Relaxed structures from a DFT study of an O vacancy near the interface of monoclinic HfO2(001) on amorphous SiO2

They can include metastable forms and reference structures, such as a clean host or a free molecule. Learned potentials proposed many of the starting structures, and made any amorphous part.

A periodic cell (Hf100O355Si78, charge -2), relaxed in HSE06:
533
Lattice="11.5873 11.5557 0 -11.3424 11.5557 0 0 0 26.6217" pbc="T T T"
O -0.956 1.83 0.117
O 0.537 4.083 0.061
O 2.876 8.649 0.079
O -3.526 8.82 0.087
O 7.94 8.832 0.107
O -8.001 11.331 0.098
O 3.462 11.332 0.086
O -0.834 13.382 0.11
O 0.649 15.64 0.062
O 2.996 20.208 0.099
O 1.182 6.738 0.203
O 1.299 18.296 0.221
O -5.176 15.712 0.321
O 6.299 15.722 0.312
O -1.834 5.307 0.498
O 0.588 9.311 0.509
O -8.554 13.862 0.515
O 2.906 13.862 0.509
O -1.707 16.856 0.529
O 0.708 20.87 0.524
O -3.876 11.813 0.615
O 7.582 11.815 0.626
Hf -5.765 11.408 0.679
Hf 5.69 11.41 0.693
O -6.022 7.028 0.764
O 5.446 7.026 0.759
Hf 3.537 6.786 0.953
Hf -1.47 9.021 0.97
Hf 3.658 18.347 0.971
Hf -1.347 20.574 0.989
Hf 0.791 2.237 1.24
Hf 0.912 13.794 1.234
Hf -3.693 4.492 1.261
Hf -3.581 16.046 1.27
Hf 9.248 12.349 1.421
Hf -2.217 12.355 1.42
Hf -6.609 14.752 1.407
Hf 4.862 14.761 1.4
Hf 2.408 10.104 1.55
Hf 0.129 5.592 1.59
Hf -9.054 10.107 1.568
Hf 0.249 17.146 1.601
Hf -4.65 7.999 1.678
Hf 6.816 7.99 1.686
O 3.622 4.906 1.759
O -10.139 11.88 1.787
O 1.32 11.878 1.772
O -3.023 14.246 1.823
O 8.442 14.244 1.817
O 3.743 16.463 1.757
O -5.613 9.741 1.885
O 5.856 9.734 1.883
O -0.845 7.354 1.99
O -0.717 18.912 2.011
O -1.337 10.696 2.391
O 10.128 10.693 2.403
O -5.872 13.003 2.362
O 5.596 13.009 2.36
O -3.723 6.176 2.461
O 1.03 15.337 2.549
O -3.6 17.728 2.472
O 0.908 3.783 2.551
O -8.18 8.362 2.572
O 3.285 8.362 2.553
O -0.638 1.749 2.747
O -2.852 8.678 2.706
O 8.615 8.672 2.721
O -0.519 13.305 2.742
O 1.681 6.276 2.807
O -7.612 10.967 2.799
O 3.861 10.97 2.772
O -5.037 15.573 2.839
O 6.428 15.577 2.828
O 1.806 17.831 2.821
O -1.143 5.122 3.22
O -7.796 14.416 3.236
O 3.672 14.419 3.222
O -1.02 16.677 3.233
O 1.253 9.749 3.261
O -3.199 12.122 3.286
O 8.271 12.122 3.289
O 1.371 21.301 3.275
O -5.573 7.592 3.492
O 5.886 7.587 3.494
Hf 2.618 4.627 3.708
Hf -1.975 6.98 3.709
Hf 4.835 9.357 3.75
Hf -11.123 11.568 3.672
Hf 0.339 11.563 3.659
Hf -4.201 13.851 3.715
Hf 7.273 13.855 3.701
Hf 2.743 16.179 3.705
Hf -1.854 18.532 3.725
Hf -6.626 9.36 3.761
Hf 4.094 12.616 4.034
Hf 1.772 7.938 4.132
Hf -2.805 10.307 4.106
Hf 8.666 10.305 4.111
Hf -7.376 12.618 4.054
Hf 1.891 19.495 4.144
Hf -0.603 3.363 4.177
Hf -5.15 5.696 4.184
Hf -0.493 14.913 4.175
Hf -5.031 17.249 4.2
O 6.654 10.043 4.449
O -9.407 12.351 4.423
O 2.058 12.362 4.397
O -2.608 3.052 4.506
O 4.32 5.389 4.484
O -0.244 7.579 4.544
O -4.815 10.047 4.458
O -2.492 14.598 4.521
O 4.442 16.956 4.474
O -0.115 19.117 4.568
O -0.925 10.57 5.038
O -5.484 12.88 5.043
O 5.987 12.888 5.032
O 1.314 3.645 5.109
O -3.246 5.945 5.115
O 3.638 8.271 5.141
O 10.549 10.566 5.051
O 1.426 15.209 5.1
O -3.125 17.497 5.124
O -7.821 8.263 5.161
O -0.31 1.48 5.343
O 4.382 10.743 5.335
O -0.188 13.034 5.338
O 2.063 6.087 5.398
O -2.519 8.399 5.351
O -7.087 10.731 5.359
O -4.739 15.343 5.402
O 6.731 15.349 5.385
O 2.191 17.642 5.414
O -2.385 19.952 5.368
O 1.356 8.986 5.899
O -3.189 11.309 5.924
O 8.281 11.305 5.923
O -7.749 13.599 5.923
O 3.719 13.618 5.891
O 1.485 20.534 5.921
O -0.966 4.386 5.962
O -5.513 6.598 6.046
O -0.848 15.943 5.965
O 5.953 6.596 6.057
Hf 1.59 1.752 6.316
Hf -0.618 8.635 6.334
Hf -5.189 10.982 6.312
Hf 6.281 10.968 6.299
Hf 1.716 13.31 6.287
Hf -2.98 4.068 6.357
Hf 3.918 6.341 6.4
Hf -2.873 15.622 6.378
Hf 4.049 17.923 6.383
Hf -0.492 20.181 6.352
Hf 3.1 9.671 6.735
Hf -1.449 11.99 6.728
Hf 10.029 11.982 6.726
Hf 5.441 14.319 6.723
Hf 0.787 5.076 6.819
Hf -3.769 7.363 6.795
Hf -8.36 9.666 6.761
Hf -6.045 14.343 6.766
Hf 0.892 16.628 6.799
Hf -3.653 18.916 6.809
O 2.136 11.472 7.019
O -4.767 9.132 7.091
O 6.712 9.139 7.084
O -9.327 11.451 7.056
O -2.375 13.805 7.146
O 9.088 13.798 7.123
O 4.483 16.097 7.132
O 4.36 4.54 7.157
O -0.171 6.865 7.203
O -0.022 18.418 7.237
O -0.591 10.29 7.635
O -0.466 21.833 7.648
O 1.616 3.346 7.728
O 3.995 7.973 7.736
O -5.144 12.613 7.675
O 6.326 12.61 7.653
O 1.775 14.916 7.71
O -2.906 5.664 7.771
O -7.468 7.964 7.766
O -2.768 17.221 7.778
O -6.686 10.528 7.944
O 4.778 10.532 7.921
O 0.22 12.86 7.95
O 0.095 1.273 7.954
O 2.432 5.92 8.015
O -2.127 8.216 7.992
O -4.323 15.185 8.011
O 7.141 15.186 7.99
O 2.57 17.477 8.04
O -1.984 19.755 8.024
O 1.997 9.352 8.463
O 8.947 11.642 8.517
O -2.522 11.652 8.518
O 4.406 13.999 8.532
O 2.125 20.854 8.51
O -0.315 4.74 8.632
O -7.063 14.002 8.585
O -0.183 16.265 8.62
O -4.801 7.048 8.675
O 6.693 7.077 8.682
Hf -5.803 8.817 8.946
Hf -10.382 11.114 8.894
Hf 1.092 11.131 8.87
Hf -3.451 13.434 8.922
Hf 8.033 13.44 8.905
Hf 5.651 8.824 8.95
Hf 3.442 15.766 8.975
Hf 3.311 4.223 9.109
Hf -1.238 6.552 9.06
Hf -1.123 18.067 9.072
Hf -6.647 12.165 9.318
Hf 4.832 12.157 9.29
Hf 0.147 2.908 9.381
Hf 2.501 7.584 9.425
Hf -2.086 9.829 9.364
Hf 9.367 9.831 9.36
Hf 0.275 14.452 9.39
Hf -4.363 5.219 9.453
Hf -4.27 16.799 9.495
Hf 2.603 19.112 9.465
O 2.832 11.843 9.649
O -4.084 9.563 9.709
O 7.386 9.558 9.717
O -8.639 11.799 9.686
O -1.837 2.435 9.85
O 5.209 16.457 9.848
O -6.264 16.571 9.773
O 0.48 7.22 9.858
O -1.715 13.993 9.885
O 0.644 18.65 9.929
O -0.212 10.178 10.193
O -0.095 21.666 10.209
O 1.981 3.119 10.323
O -4.761 12.399 10.273
O 6.722 12.422 10.251
O 2.14 14.754 10.303
O -2.494 5.417 10.427
O -7.046 7.739 10.386
O 4.402 7.85 10.352
O -2.345 16.929 10.409
O 0.448 0.96 10.549
O -6.33 10.225 10.528
O 5.158 10.284 10.512
O 7.463 14.868 10.527
O 2.633 5.852 10.589
O 0.601 12.569 10.558
O -4.034 14.845 10.551
O 2.952 17.163 10.64
O -1.805 7.978 10.657
O -1.668 19.466 10.716
O 2.104 8.874 11.071
O 8.964 10.942 11.142
O -2.494 10.956 11.139
O -7.03 13.167 11.111
O 4.447 13.198 11.062
O 2.222 20.384 11.113
O -0.194 3.8 11.271
O -0.095 15.419 11.266
O -4.76 6.103 11.481
Hf -9.047 12.775 11.547
Hf 2.46 12.751 11.533
O -4.604 17.568 11.5
Hf -2.209 3.625 11.597
Hf 4.558 5.728 11.636
Hf -4.39 10.431 11.611
Hf 7.052 10.455 11.605
Hf -2.143 15.184 11.592
Hf 4.833 17.486 11.619
Hf 0.122 8.282 11.683
Hf 0.212 19.795 11.712
Hf -0.703 11.544 11.83
Hf 10.746 11.52 11.837
Hf -5.22 13.745 11.841
Hf 6.262 13.774 11.786
Hf 3.863 9.412 11.867
Hf -7.623 9.473 11.906
Hf 1.662 4.633 11.973
Hf 1.67 16.144 12.03
Hf -3.003 6.984 12.345
O -3.905 8.727 12.337
O 7.484 8.73 12.34
O 3.034 11.121 12.313
O -8.439 11.14 12.374
Hf -2.992 18.541 12.356
O 5.135 15.431 12.487
O 1.575 18.425 12.579
O 1.44 7.048 12.705
O -0.435 9.859 12.715
O -6.274 15.353 12.677
O -0.334 21.381 12.726
O -1.692 13.178 12.822
O 9.754 13.183 12.806
O 2.666 14.448 12.845
O 2.513 2.825 12.908
O -4.137 12.203 12.904
O 7.319 12.233 12.879
O -0.989 7.032 13.014
O -7.468 7.7 12.995
O 4.014 7.718 13.026
O 7.738 14.633 13.045
O -1.985 4.864 13.099
O -5.992 10.448 13.107
O 5.458 10.509 13.092
O -3.699 14.599 13.054
O -1.999 16.477 13.107
O -10.665 12.19 13.159
O 0.821 12.205 13.171
O -0.876 18.61 13.161
O 3.169 5.408 13.345
O 3.402 16.936 13.276
Si 4.121 14.679 13.533
O 4.914 13.178 13.587
Si 8.365 13.264 13.642
Si -7.373 14.565 13.59
Si 2.833 18.428 13.585
Si -0.524 5.462 13.675
Si 2.724 6.943 13.65
O -6.585 13.067 13.657
Si -3.081 13.231 13.656
O 0.593 16.33 13.659
Si -0.761 17.133 13.93
Si 5.152 11.626 14.214
O -3.447 6.862 14.29
O 1.612 9.834 14.316
Si -6.3 11.533 14.265
O 1.726 21.355 14.277
O -3.294 18.469 14.354
Si -10.63 11.262 14.466
Si 0.812 11.277 14.482
O -7.503 10.926 15.122
O -0.689 10.991 15.083
O 10.806 11.005 15.095
O 3.895 11.132 15.054
O -7.53 14.982 15.103
O 4.018 15.065 15.058
O 2.43 18.945 15.07
O 2.382 7.442 15.162
O -3.144 13.211 15.282
O 8.314 13.236 15.269
O -0.663 5.287 15.356
O -5.193 11.754 15.415
O 6.244 11.814 15.384
O -2.425 8.975 15.505
O -0.928 16.939 15.538
Si 1.724 20.328 15.538
Si 1.665 8.826 15.594
O 8.958 9.093 15.552
Si -3.164 7.527 15.702
O -9.787 11.947 15.694
O 1.598 11.98 15.745
Si -3.132 19.204 15.752
O 0.175 20.16 15.937
Si -1.103 9.722 16.011
Si -0.991 21.297 16.008
O 0.131 8.665 16.051
Si -4.455 12.918 16.235
Si 7.006 12.945 16.226
Si -8.559 11.08 16.311
Si 2.898 11.181 16.3
O 6.76 7.866 16.409
O -5.355 14.267 16.422
O 6.123 14.303 16.448
O -4.557 7.758 16.48
Si -6.752 15.104 16.491
Si 4.739 15.161 16.481
O 4.761 5.132 16.748
O -9.06 9.574 16.709
O 2.508 9.654 16.719
O 4.911 16.741 16.749
O -2.306 6.652 16.779
Si -1.011 5.697 16.875
O -2.345 18.424 16.971
Si -1.108 17.398 17.069
O 0.247 6.498 17.515
O -1.343 10.272 17.498
O 10.234 10.263 17.518
O 3.555 11.949 17.549
O 3.67 14.591 17.54
O -6.835 7.735 17.593
O -7.922 11.852 17.569
O -7.782 14.51 17.574
O 0.234 18.135 17.592
O 4.588 7.681 17.678
O -4.14 12.34 17.715
O 7.329 12.328 17.687
Si -5.31 8.294 17.773
Si 6.089 8.309 17.787
Si 4.236 6.113 17.926
O -5.062 9.879 17.851
O 6.312 9.896 17.887
Si 4.317 17.749 17.873
O -1.281 4.538 18.047
O 2.73 17.624 18.041
O 2.677 5.95 18.209
O -1.332 16.228 18.217
Si -8.257 13.214 18.383
Si 3.217 13.299 18.373
O 1.508 1.671 18.69
Si -4.415 11.079 18.719
Si 7.034 11.084 18.708
O 1.642 13.312 18.695
Si 1.227 6.336 18.77
Si 1.321 17.922 18.752
Si -1.409 10.583 19.061
Si 10.064 10.561 19.076
O 5.066 5.608 19.216
O -4.821 7.696 19.212
O 6.682 7.69 19.181
O 5.025 17.264 19.239
O -2.989 10.731 19.424
O 8.468 10.69 19.372
O -0.566 11.92 19.368
O 10.872 11.903 19.443
Si -0.732 4.331 19.586
O 1.309 7.702 19.611
O 0.649 5.165 19.721
O -7.383 13.239 19.723
O 4.108 13.313 19.703
Si -0.617 15.922 19.671
O 0.81 16.695 19.675
O 1.443 19.242 19.657
Si 0.398 1.437 19.846
Si 0.515 13.021 19.82
O -0.714 9.395 19.919
O -5.527 11.349 19.861
O 5.955 11.406 19.864
O -0.595 20.926 19.945
O -0.423 2.806 19.993
Si -5.375 6.432 20.044
Si 6.184 6.416 20.037
O -0.338 14.371 19.982
O -4.171 5.403 20.276
O -3.911 17.011 20.323
O 1.828 10.103 20.439
Si 0.726 8.905 20.483
O -9.635 10.094 20.469
Si 0.849 20.452 20.514
Si -6.513 12.308 20.697
Si 4.942 12.35 20.682
O -1.738 4.839 20.757
O -1.509 16.414 20.935
O -10.142 12.526 21.197
O 1.299 12.535 21.173
Si -3.164 4.994 21.468
O -6.03 6.821 21.48
O 5.471 6.8 21.451
O 3.798 11.54 21.532
O -5.486 13.249 21.505
O 5.949 13.263 21.537
Si -9.253 11.21 21.594
Si 2.196 11.223 21.563
O -7.646 11.51 21.577
Si -2.98 16.561 21.559
O 0.554 8.469 22.038
O -6.097 15.735 21.977
O 5.336 15.747 21.994
O -3.575 15.141 22.14
O 7.869 15.142 22.113
O 0.672 20.019 22.068
Si -5.075 14.539 22.365
Si 6.37 14.558 22.376
Si 5.049 5.686 22.547
O -3.173 6.188 22.594
Si 5.152 17.253 22.57
O -3.019 17.74 22.692
O -9.742 10.59 23.029
O 1.718 10.598 23
O 3.56 5.813 23.096
O 3.668 17.386 23.124
Si 0.747 9.327 23.395
Si 0.87 20.878 23.422
O -5.436 5.842 23.829
O -5.321 17.394 23.828
Si -4.038 6.614 23.921
O -0.689 9.816 23.923
O -5.27 14.013 23.893
O 6.197 14.049 23.911
Si -3.932 18.166 23.982
O -0.565 21.369 23.951
O -4.322 8.173 24.208
O 7.126 8.172 24.247
O -1.2 12.254 24.332
O 10.265 12.253 24.343
O -0.224 2.981 24.43
O 1.738 4.639 24.366
O -0.104 14.537 24.427
O 1.836 16.222 24.374
O -3.178 10.411 24.484
O 8.287 10.409 24.496
Si 3.238 5.167 24.558
O 1.331 8.412 24.589
O -7.802 12.994 24.595
O 3.668 13.001 24.591
Si 3.34 16.733 24.579
O 1.454 19.959 24.61
O -0.706 5.508 24.753
Si -1.652 10.762 24.792
Si 9.812 10.763 24.81
O -0.626 17.053 24.766
Si -6.517 13.984 24.902
Si 4.943 13.998 24.911
O -7.164 15.449 24.919
O 4.277 15.457 24.94
Si 0.356 4.35 25.073
Si 0.456 15.909 25.078
Si -0.36 1.607 25.222
O -3.267 6.03 25.216
Si -0.239 13.161 25.214
Si -4.182 9.404 25.277
Si 7.279 9.413 25.299
O -3.187 17.587 25.299
O 3.451 6.216 25.704
O -5.508 10.192 25.705
O 5.952 10.203 25.715
O -10.2 12.627 25.675
O 1.265 12.626 25.66
O 3.561 17.781 25.723
Si -1.755 6.219 25.751
Si -1.652 17.769 25.784
O -1.306 7.726 25.993
Si -8.566 12.657 25.989
Si 2.896 12.659 25.981
O -1.195 19.274 26.015
Si 1.377 8.22 26.19
Si 1.499 19.776 26.21
O -1.486 10.752 26.404
O 9.975 10.758 26.423
O -6.118 13.389 26.371
O 5.344 13.397 26.377
